Relaxed structures from a DFT study of Hf in place of Al at the 180° domain wall on (21-30) in wurtzite AlN

They can include metastable forms and reference structures, such as a clean host or a free molecule. Learned potentials proposed many of the starting structures, and made any amorphous part.

The defect with the wall at one place (Al107HfN108, charge +1), relaxed in r2SCAN+rVV10:
216
Lattice="9.6921 0 0 0 8.5401 0 0 3.0522 28.6031" pbc="T T T"
N 2.543 0.247 0.382
N 7.388 0.247 0.382
Al 4.474 0.259 0.388
Al 9.32 0.259 0.388
N 0.119 2.067 0.734
Al 2.051 2.053 0.736
N 4.965 2.067 0.735
Al 6.897 2.053 0.735
N 2.541 5.745 1.44
Al 4.475 5.748 1.446
N 7.386 5.744 1.44
Al 9.321 5.748 1.445
N 0.132 7.569 1.778
Al 2.032 7.562 1.766
N 4.978 7.569 1.779
Al 6.878 7.562 1.767
N 2.554 2.691 2.481
Al 4.455 2.69 2.473
N 7.399 2.691 2.481
Al 9.301 2.69 2.471
N 0.131 4.515 2.83
Al 2.033 4.519 2.82
N 4.977 4.515 2.833
Al 6.879 4.519 2.821
N 2.551 8.18 3.534
Al 4.455 8.182 3.533
N 7.397 8.179 3.535
Al 9.301 8.182 3.531
N 0.128 1.469 3.885
Al 2.034 1.466 3.879
N 4.974 1.469 3.887
Al 6.879 1.466 3.88
N 2.552 5.128 4.588
Al 4.456 5.129 4.584
N 7.397 5.128 4.589
Al 9.301 5.129 4.58
N 0.128 6.957 4.939
Al 2.035 6.957 4.93
N 4.974 6.958 4.942
Al 6.88 6.957 4.931
N 2.551 2.078 5.645
Al 4.456 2.079 5.636
N 7.397 2.078 5.646
Al 9.302 2.078 5.632
N 0.128 3.907 5.987
Al 2.034 3.908 5.981
N 4.974 3.907 5.996
Al 6.878 3.907 5.983
N 2.551 7.568 6.7
Al 4.456 7.569 6.691
N 7.397 7.568 6.702
Al 9.302 7.568 6.687
N 0.128 0.856 7.047
Al 2.034 0.856 7.038
Al 6.878 0.856 7.039
N 4.973 0.858 7.054
N 2.553 4.519 7.749
Al 4.457 4.52 7.741
Al 9.3 4.52 7.726
N 7.395 4.519 7.754
N 0.128 6.343 8.102
Al 2.034 6.346 8.092
N 4.973 6.348 8.109
Al 6.877 6.347 8.095
N 2.548 1.469 8.812
Al 4.454 1.468 8.8
N 7.397 1.468 8.813
Al 9.302 1.465 8.788
N 0.128 3.301 9.135
Al 2.035 3.3 9.135
Al 6.875 3.296 9.142
N 4.973 3.298 9.164
Al 9.3 6.951 9.843
N 2.55 6.955 9.867
Al 4.456 6.958 9.855
N 7.396 6.956 9.871
N 0.128 8.771 10.201
Al 2.035 8.78 10.199
N 4.972 8.788 10.222
Al 6.874 8.785 10.201
N 2.557 3.921 10.908
Al 4.458 3.921 10.903
N 7.39 3.907 10.926
Al 9.295 3.921 10.853
N 0.123 5.738 11.286
Al 2.034 5.745 11.267
N 4.974 5.743 11.281
Al 6.877 5.743 11.27
Al 9.293 9.367 11.929
N 2.558 9.387 11.976
Al 4.46 9.385 11.975
N 7.388 9.404 11.982
N 0.164 2.649 12.199
Al 2.083 2.671 12.261
N 4.937 2.695 12.346
Al 6.842 2.684 12.304
N 2.554 6.366 13.036
Al 4.457 6.359 13.027
Al 9.295 6.407 13.021
N 7.392 6.351 13.05
N 0.122 8.217 13.397
Al 2.034 8.192 13.392
N 4.974 8.181 13.401
Al 6.873 8.185 13.394
N 2.444 3.305 14.106
Al 4.412 3.3 14.106
N 7.372 3.299 14.105
Hf 9.443 3.297 14.111
N 4.941 5.125 14.457
Al 2.084 5.206 14.481
Al 6.843 5.158 14.47
N 0.165 5.278 14.49
Al 9.294 8.744 15.203
N 2.556 8.768 15.168
Al 4.453 8.773 15.171
N 7.392 8.79 15.165
N 4.91 2.079 15.503
Al 6.847 2.053 15.518
N 0.158 1.982 15.62
Al 2.119 2.033 15.567
N 7.38 5.747 16.21
N 2.554 5.758 16.232
Al 4.48 5.766 16.232
Al 9.309 5.795 16.265
N 0.118 7.571 16.601
Al 2.054 7.561 16.59
N 4.966 7.574 16.569
Al 6.889 7.562 16.578
N 6.979 2.677 17.325
Al 0.249 2.688 17.421
N 2.176 2.693 17.364
Al 5.046 2.702 17.365
Al 2.655 4.507 17.718
N 4.583 4.515 17.693
Al 7.474 4.484 17.701
N 9.415 4.499 17.686
Al 0.221 8.195 18.437
N 2.155 8.191 18.406
Al 5.065 8.188 18.421
N 7 8.183 18.395
N 4.566 10.009 18.744
Al 7.5 10.002 18.743
Al 2.673 10 18.766
N 9.404 10.01 18.765
N 2.138 5.134 19.442
N 6.99 5.128 19.436
Al 0.235 5.132 19.454
Al 5.088 5.133 19.452
Al 2.661 6.961 19.804
N 4.564 6.956 19.793
Al 7.505 6.959 19.798
N 9.408 6.955 19.797
Al 0.237 10.623 20.53
N 2.142 10.622 20.505
Al 5.086 10.624 20.517
N 6.988 10.621 20.494
N 4.565 3.912 20.846
N 9.411 3.912 20.849
Al 2.66 3.91 20.863
Al 7.506 3.908 20.859
N 6.988 7.568 21.549
Al 0.236 7.569 21.569
N 2.142 7.57 21.553
Al 5.084 7.57 21.565
Al 2.66 9.398 21.917
N 4.565 9.398 21.904
Al 7.503 9.397 21.912
N 9.409 9.396 21.91
Al 0.236 4.521 22.619
N 2.141 4.521 22.608
Al 5.082 4.521 22.617
N 6.987 4.52 22.605
Al 2.659 6.349 22.968
N 4.564 6.349 22.958
Al 7.504 6.348 22.966
N 9.41 6.348 22.96
Al 0.235 10.009 23.676
N 2.141 10.01 23.665
Al 5.081 10.01 23.673
N 6.987 10.01 23.662
Al 2.66 3.299 24.019
N 4.564 3.3 24.012
Al 7.505 3.299 24.017
N 9.41 3.299 24.013
Al 0.236 6.96 24.724
N 2.141 6.958 24.717
Al 5.082 6.96 24.723
N 6.987 6.958 24.716
Al 2.66 8.785 25.071
N 4.564 8.787 25.069
Al 7.506 8.785 25.07
N 9.41 8.787 25.071
Al 0.236 3.908 25.781
N 2.139 3.912 25.77
Al 5.082 3.908 25.781
N 6.985 3.912 25.769
Al 2.66 5.737 26.13
N 4.562 5.736 26.122
Al 7.506 5.737 26.129
N 9.408 5.736 26.122
Al 0.237 9.405 26.837
N 2.137 9.398 26.825
Al 5.083 9.405 26.836
N 6.983 9.398 26.824
Al 2.641 11.219 27.156
N 4.575 11.223 27.162
Al 7.486 11.219 27.155
N 9.421 11.223 27.162
Al 0.218 6.373 27.867
N 2.151 6.36 27.868
Al 5.064 6.373 27.867
N 6.996 6.36 27.868
Al 2.641 8.168 28.214
N 4.573 8.18 28.221
Al 7.487 8.168 28.214
N 9.419 8.18 28.221

The defect with the wall at one place (Al107HfN108, charge +1), relaxed in r2SCAN+rVV10:
216
Lattice="9.6921 0 0 0 8.5401 0 0 3.0522 28.6031" pbc="T T T"
N 2.542 0.247 0.382
N 7.388 0.247 0.382
Al 4.474 0.259 0.388
Al 9.32 0.259 0.388
N 0.119 2.067 0.734
Al 2.051 2.054 0.735
N 4.965 2.067 0.735
Al 6.897 2.053 0.735
N 2.541 5.745 1.44
Al 4.475 5.748 1.446
N 7.386 5.745 1.44
Al 9.321 5.748 1.445
N 0.132 7.569 1.778
Al 2.032 7.563 1.766
N 4.978 7.569 1.779
Al 6.878 7.563 1.767
N 2.554 2.691 2.481
Al 4.455 2.691 2.473
N 7.399 2.691 2.481
Al 9.301 2.69 2.471
N 0.131 4.516 2.83
Al 2.034 4.519 2.82
N 4.977 4.516 2.833
Al 6.879 4.519 2.821
N 2.552 8.18 3.534
Al 4.456 8.182 3.533
N 7.397 8.18 3.535
Al 9.302 8.182 3.531
N 0.129 1.469 3.884
Al 2.034 1.467 3.879
N 4.975 1.47 3.887
Al 6.88 1.467 3.88
N 2.552 5.129 4.588
Al 4.457 5.129 4.584
N 7.397 5.128 4.589
Al 9.302 5.129 4.579
N 0.129 6.957 4.939
Al 2.035 6.958 4.93
N 4.975 6.958 4.942
Al 6.88 6.958 4.931
N 2.552 2.079 5.645
Al 4.457 2.079 5.636
N 7.397 2.079 5.646
Al 9.303 2.079 5.632
N 0.129 3.908 5.987
Al 2.035 3.908 5.981
N 4.975 3.908 5.996
Al 6.879 3.908 5.983
N 2.551 7.569 6.7
Al 4.457 7.57 6.691
N 7.397 7.569 6.702
Al 9.303 7.569 6.686
N 0.129 0.856 7.046
Al 2.034 0.857 7.037
Al 6.879 0.857 7.039
N 4.974 0.859 7.054
N 2.554 4.52 7.749
Al 4.458 4.521 7.741
Al 9.3 4.521 7.725
N 7.395 4.519 7.754
N 0.129 6.343 8.102
Al 2.035 6.346 8.092
N 4.974 6.349 8.11
Al 6.878 6.348 8.095
N 2.549 1.47 8.812
Al 4.455 1.469 8.8
N 7.398 1.469 8.813
Al 9.303 1.466 8.788
N 0.129 3.302 9.134
Al 2.036 3.302 9.135
Al 6.876 3.297 9.143
N 4.974 3.299 9.164
Al 9.301 6.952 9.843
N 2.551 6.955 9.866
Al 4.457 6.959 9.855
N 7.397 6.957 9.871
N 0.129 8.772 10.2
Al 2.037 8.781 10.198
N 4.973 8.789 10.221
Al 6.875 8.786 10.201
N 2.559 3.922 10.908
Al 4.46 3.923 10.904
N 7.391 3.908 10.927
Al 9.295 3.923 10.852
N 0.124 5.74 11.286
Al 2.036 5.747 11.267
N 4.976 5.744 11.282
Al 6.878 5.745 11.271
Al 9.294 9.368 11.928
N 2.56 9.387 11.974
Al 4.461 9.385 11.973
N 7.39 9.405 11.982
N 0.166 2.651 12.196
Al 2.087 2.672 12.261
N 4.939 2.695 12.346
Al 6.845 2.685 12.307
N 2.555 6.368 13.036
Al 4.46 6.359 13.03
Al 9.297 6.408 13.023
N 7.393 6.355 13.052
N 0.124 8.221 13.396
Al 2.037 8.195 13.392
N 4.976 8.183 13.4
Al 6.875 8.191 13.397
N 2.442 3.299 14.106
Al 4.415 3.299 14.104
N 7.378 3.299 14.105
Hf 9.447 3.299 14.105
N 4.939 5.125 14.459
Al 2.086 5.203 14.474
Al 6.844 5.157 14.463
N 0.165 5.278 14.49
Al 9.296 8.738 15.203
N 2.558 8.772 15.168
Al 4.458 8.77 15.17
N 7.395 8.792 15.169
N 4.942 2.081 15.514
N 0.169 1.986 15.639
Al 2.084 2.033 15.589
Al 6.845 2.062 15.552
N 2.563 5.744 16.242
N 7.393 5.736 16.22
Al 4.459 5.746 16.255
Al 9.291 5.776 16.287
N 0.118 7.563 16.598
Al 2.056 7.562 16.585
N 4.963 7.565 16.565
Al 6.888 7.562 16.573
N 2.554 2.702 17.294
Al 4.48 2.715 17.295
N 7.382 2.691 17.273
Al 9.314 2.695 17.346
N 0.117 4.512 17.624
Al 2.055 4.51 17.639
N 4.969 4.521 17.627
Al 6.895 4.506 17.634
Al 0.221 8.196 18.432
N 2.154 8.185 18.401
Al 5.062 8.186 18.415
N 6.993 8.171 18.393
Al 2.654 9.985 18.778
N 4.584 9.999 18.751
Al 7.471 9.975 18.776
N 9.405 9.993 18.782
Al 0.218 5.139 19.483
N 2.15 5.135 19.453
Al 5.066 5.139 19.477
N 7.002 5.131 19.451
Al 2.661 6.954 19.801
N 4.56 6.958 19.793
Al 7.506 6.951 19.798
N 9.407 6.958 19.797
Al 0.237 10.62 20.522
N 2.14 10.622 20.502
Al 5.082 10.622 20.511
N 6.981 10.621 20.503
N 4.561 3.908 20.847
Al 2.659 3.911 20.855
Al 7.504 3.909 20.855
N 9.407 3.906 20.851
N 6.987 7.569 21.549
Al 0.236 7.572 21.57
N 2.14 7.57 21.551
Al 5.082 7.572 21.566
Al 2.659 9.397 21.918
N 4.563 9.399 21.905
Al 7.503 9.396 21.918
N 9.409 9.398 21.911
Al 0.235 4.519 22.622
N 2.14 4.519 22.606
Al 5.081 4.519 22.619
N 6.986 4.518 22.605
Al 2.657 6.348 22.965
N 4.563 6.348 22.956
Al 7.503 6.347 22.965
N 9.409 6.347 22.959
Al 0.234 10.009 23.677
N 2.14 10.01 23.665
Al 5.08 10.01 23.673
N 6.985 10.009 23.665
Al 2.658 3.299 24.018
N 4.563 3.299 24.013
Al 7.504 3.299 24.018
N 9.409 3.299 24.015
Al 0.235 6.96 24.723
N 2.14 6.957 24.716
Al 5.081 6.96 24.722
N 6.986 6.957 24.716
Al 2.659 8.784 25.071
N 4.563 8.787 25.069
Al 7.505 8.784 25.071
N 9.409 8.786 25.071
Al 0.235 3.908 25.782
N 2.138 3.912 25.77
Al 5.081 3.908 25.781
N 6.984 3.911 25.77
Al 2.66 5.737 26.129
N 4.561 5.736 26.121
Al 7.505 5.736 26.129
N 9.407 5.736 26.122
Al 0.237 9.404 26.837
N 2.137 9.398 26.825
Al 5.083 9.404 26.836
N 6.983 9.398 26.825
Al 2.64 11.219 27.156
N 4.575 11.223 27.162
Al 7.486 11.219 27.156
N 9.42 11.223 27.163
Al 0.218 6.373 27.867
N 2.15 6.36 27.868
Al 5.064 6.373 27.866
N 6.996 6.36 27.868
Al 2.641 8.168 28.214
N 4.573 8.18 28.221
Al 7.486 8.168 28.214
N 9.418 8.18 28.221
